Relaxed structures from a DFT study of AlH3I adsorbed on Al-terminated θ-CuAl2(001)

They can include metastable forms and reference structures, such as a clean host or a free molecule. Learned potentials proposed many of the starting structures, and made any amorphous part.

A slab (Al65Cu24H3I), relaxed in rev-vdW-DF2 with the first 48 atoms held:
93
Lattice="12.0884 0 0 0 12.0884 0 0 0 25" pbc="T T F"
Al 3.979 0.957 6
Al 10.023 0.957 6
Al 0.957 2.065 6
Al 7.001 2.065 6
Al 5.088 3.979 6
Al 11.132 3.979 6
Al 2.065 5.088 6
Al 8.11 5.088 6
Al 3.979 7.001 6
Al 10.023 7.001 6
Al 0.957 8.11 6
Al 7.001 8.11 6
Al 5.088 10.023 6
Al 11.132 10.023 6
Al 2.065 11.132 6
Al 8.11 11.132 6
Cu 0 0 7.218
Cu 6.044 0 7.218
Cu 3.022 3.022 7.218
Cu 9.066 3.022 7.218
Cu 0 6.044 7.218
Cu 6.044 6.044 7.218
Cu 3.022 9.066 7.218
Cu 9.066 9.066 7.218
Al 2.065 0.957 8.435
Al 8.11 0.957 8.435
Al 5.088 2.065 8.435
Al 11.132 2.065 8.435
Al 0.957 3.979 8.435
Al 7.001 3.979 8.435
Al 3.979 5.088 8.435
Al 10.023 5.088 8.435
Al 2.065 7.001 8.435
Al 8.11 7.001 8.435
Al 5.088 8.11 8.435
Al 11.132 8.11 8.435
Al 0.957 10.023 8.435
Al 7.001 10.023 8.435
Al 3.979 11.132 8.435
Al 10.023 11.132 8.435
Cu 0 0 9.653
Cu 6.044 0 9.653
Cu 3.022 3.022 9.653
Cu 9.066 3.022 9.653
Cu 0 6.044 9.653
Cu 6.044 6.044 9.653
Cu 3.022 9.066 9.653
Cu 9.066 9.066 9.653
Al 10.004 0.958 10.82
Al 0.954 2.084 10.834
Al 6.983 2.087 10.778
Al 11.147 3.968 10.774
Al 8.126 5.082 10.818
Al 3.954 6.97 10.771
Al 10.021 6.985 10.82
Al 0.959 8.122 10.822
Al 6.986 8.113 10.822
Al 5.084 10.01 10.816
Al 11.142 10.018 10.816
Al 8.11 11.143 10.824
Al 2.089 11.157 10.775
Al 3.974 0.968 10.857
Al 5.075 3.963 10.858
Al 2.072 5.062 10.872
Cu 12.04 0.021 12.109
Cu 9.074 3.02 12.113
Cu 6.086 6.028 12.119
Cu 0.023 6.086 12.122
Cu 3.017 9.062 12.111
Cu 9.058 9.063 12.131
Cu 6.027 12.059 12.128
Cu 3.009 3.002 12.198
Al 11.221 2.198 13.041
Al 6.949 3.875 13.047
Al 2.191 6.93 13.045
Al 8.084 0.969 13.116
Al 10.079 5.058 13.127
Al 8.212 6.918 13.081
Al 5.063 8.069 13.115
Al 11.187 8.194 13.089
Al 6.924 9.931 13.085
Al 0.954 10.054 13.106
Al 3.891 11.176 13.054
Al 9.937 11.191 13.092
Al 1.956 0.849 13.202
Al 5.148 1.964 13.244
Al 4.109 5.138 13.236
Al 0.922 4.115 13.266
Al 3.058 3.072 14.693
H 1.668 4.18 14.842
H 4.497 2.055 14.869
H 4.063 4.452 14.928
I 1.669 1.308 16.137

A slab (Al65Cu24H3I), relaxed in rev-vdW-DF2 with the first 48 atoms held:
93
Lattice="12.0884 0 0 0 12.0884 0 0 0 25" pbc="T T F"
Al 3.979 0.957 6
Al 10.023 0.957 6
Al 0.957 2.065 6
Al 7.001 2.065 6
Al 5.088 3.979 6
Al 11.132 3.979 6
Al 2.065 5.088 6
Al 8.11 5.088 6
Al 3.979 7.001 6
Al 10.023 7.001 6
Al 0.957 8.11 6
Al 7.001 8.11 6
Al 5.088 10.023 6
Al 11.132 10.023 6
Al 2.065 11.132 6
Al 8.11 11.132 6
Cu 0 0 7.218
Cu 6.044 0 7.218
Cu 3.022 3.022 7.218
Cu 9.066 3.022 7.218
Cu 0 6.044 7.218
Cu 6.044 6.044 7.218
Cu 3.022 9.066 7.218
Cu 9.066 9.066 7.218
Al 2.065 0.957 8.435
Al 8.11 0.957 8.435
Al 5.088 2.065 8.435
Al 11.132 2.065 8.435
Al 0.957 3.979 8.435
Al 7.001 3.979 8.435
Al 3.979 5.088 8.435
Al 10.023 5.088 8.435
Al 2.065 7.001 8.435
Al 8.11 7.001 8.435
Al 5.088 8.11 8.435
Al 11.132 8.11 8.435
Al 0.957 10.023 8.435
Al 7.001 10.023 8.435
Al 3.979 11.132 8.435
Al 10.023 11.132 8.435
Cu 0 0 9.653
Cu 6.044 0 9.653
Cu 3.022 3.022 9.653
Cu 9.066 3.022 9.653
Cu 0 6.044 9.653
Cu 6.044 6.044 9.653
Cu 3.022 9.066 9.653
Cu 9.066 9.066 9.653
Al 3.997 0.975 10.821
Al 10.008 0.953 10.812
Al 0.951 2.086 10.816
Al 11.141 3.968 10.821
Al 2.085 5.099 10.805
Al 8.123 5.099 10.787
Al 3.974 6.983 10.805
Al 10.02 6.993 10.813
Al 0.959 8.109 10.839
Al 6.982 8.128 10.81
Al 5.1 10.021 10.818
Al 11.143 10.015 10.82
Al 2.096 11.156 10.808
Al 8.126 11.156 10.811
Al 6.992 2.075 10.891
Al 5.098 3.971 10.9
Cu 0.02 0.006 12.116
Cu 6.083 0.01 12.129
Cu 9.053 3.012 12.144
Cu 3.03 3.055 12.117
Cu 0.02 6.044 12.133
Cu 6.044 6.038 12.114
Cu 3.026 9.073 12.124
Cu 9.066 9.076 12.12
Al 9.96 11.225 13.042
Al 2.113 0.948 13.096
Al 5.091 2.048 13.127
Al 11.157 2.082 13.117
Al 0.935 3.944 13.108
Al 10.011 5.126 13.093
Al 2.203 6.887 13.058
Al 8.141 6.996 13.083
Al 5.101 8.117 13.113
Al 11.157 8.139 13.11
Al 0.922 9.989 13.091
Al 6.96 9.983 13.1
Al 3.972 11.172 13.103
Al 7.163 4.145 13.225
Al 8.099 0.979 13.322
Al 4.064 5.033 13.325
H 4.577 4.673 14.899
H 7.033 4.295 14.971
Al 5.658 3.294 15.371
I 7.764 1.267 15.964
H 5.195 3.282 16.889

A slab (Al65Cu24H3I), relaxed in rev-vdW-DF2 with the first 48 atoms held:
93
Lattice="12.0884 0 0 0 12.0884 0 0 0 25" pbc="T T F"
Al 3.979 0.957 6
Al 10.023 0.957 6
Al 0.957 2.065 6
Al 7.001 2.065 6
Al 5.088 3.979 6
Al 11.132 3.979 6
Al 2.065 5.088 6
Al 8.11 5.088 6
Al 3.979 7.001 6
Al 10.023 7.001 6
Al 0.957 8.11 6
Al 7.001 8.11 6
Al 5.088 10.023 6
Al 11.132 10.023 6
Al 2.065 11.132 6
Al 8.11 11.132 6
Cu 0 0 7.218
Cu 6.044 0 7.218
Cu 3.022 3.022 7.218
Cu 9.066 3.022 7.218
Cu 0 6.044 7.218
Cu 6.044 6.044 7.218
Cu 3.022 9.066 7.218
Cu 9.066 9.066 7.218
Al 2.065 0.957 8.435
Al 8.11 0.957 8.435
Al 5.088 2.065 8.435
Al 11.132 2.065 8.435
Al 0.957 3.979 8.435
Al 7.001 3.979 8.435
Al 3.979 5.088 8.435
Al 10.023 5.088 8.435
Al 2.065 7.001 8.435
Al 8.11 7.001 8.435
Al 5.088 8.11 8.435
Al 11.132 8.11 8.435
Al 0.957 10.023 8.435
Al 7.001 10.023 8.435
Al 3.979 11.132 8.435
Al 10.023 11.132 8.435
Cu 0 0 9.653
Cu 6.044 0 9.653
Cu 3.022 3.022 9.653
Cu 9.066 3.022 9.653
Cu 0 6.044 9.653
Cu 6.044 6.044 9.653
Cu 3.022 9.066 9.653
Cu 9.066 9.066 9.653
Al 3.967 0.95 10.817
Al 0.947 2.09 10.794
Al 6.999 2.067 10.813
Al 5.106 3.96 10.778
Al 11.15 3.98 10.799
Al 8.117 5.098 10.818
Al 10.002 6.989 10.812
Al 0.922 8.144 10.755
Al 6.976 8.119 10.795
Al 5.086 10.004 10.8
Al 11.119 10.035 10.816
Al 2.077 11.153 10.812
Al 10.021 0.958 10.851
Al 2.06 5.096 10.879
Al 3.968 7.004 10.875
Al 8.107 11.132 10.851
Cu 12.081 0.044 12.137
Cu 2.987 3.025 12.118
Cu 9.081 3.02 12.131
Cu 12.087 6.042 12.126
Cu 6.041 6.079 12.118
Cu 3.024 9.067 12.128
Cu 9.02 9.071 12.138
Cu 6.044 12.072 12.132
Al 3.97 5.095 12.983
Al 2.098 0.939 13.112
Al 8.141 0.924 13.114
Al 5.109 2.098 13.094
Al 11.321 2.279 13.055
Al 6.967 3.957 13.094
Al 10.006 5.107 13.117
Al 8.132 6.961 13.108
Al 11.118 8.161 13.075
Al 6.786 9.832 13.055
Al 0.904 10.034 13.075
Al 3.953 11.156 13.112
Al 9.993 11.16 13.129
Al 1.832 7.234 13.181
Al 1.103 4.153 13.45
Al 4.909 7.959 13.45
H 1.861 7.197 14.94
H 1.616 4.733 14.979
H 4.329 7.447 14.981
Al 3.07 5.989 15.208
I 3.612 5.446 17.596
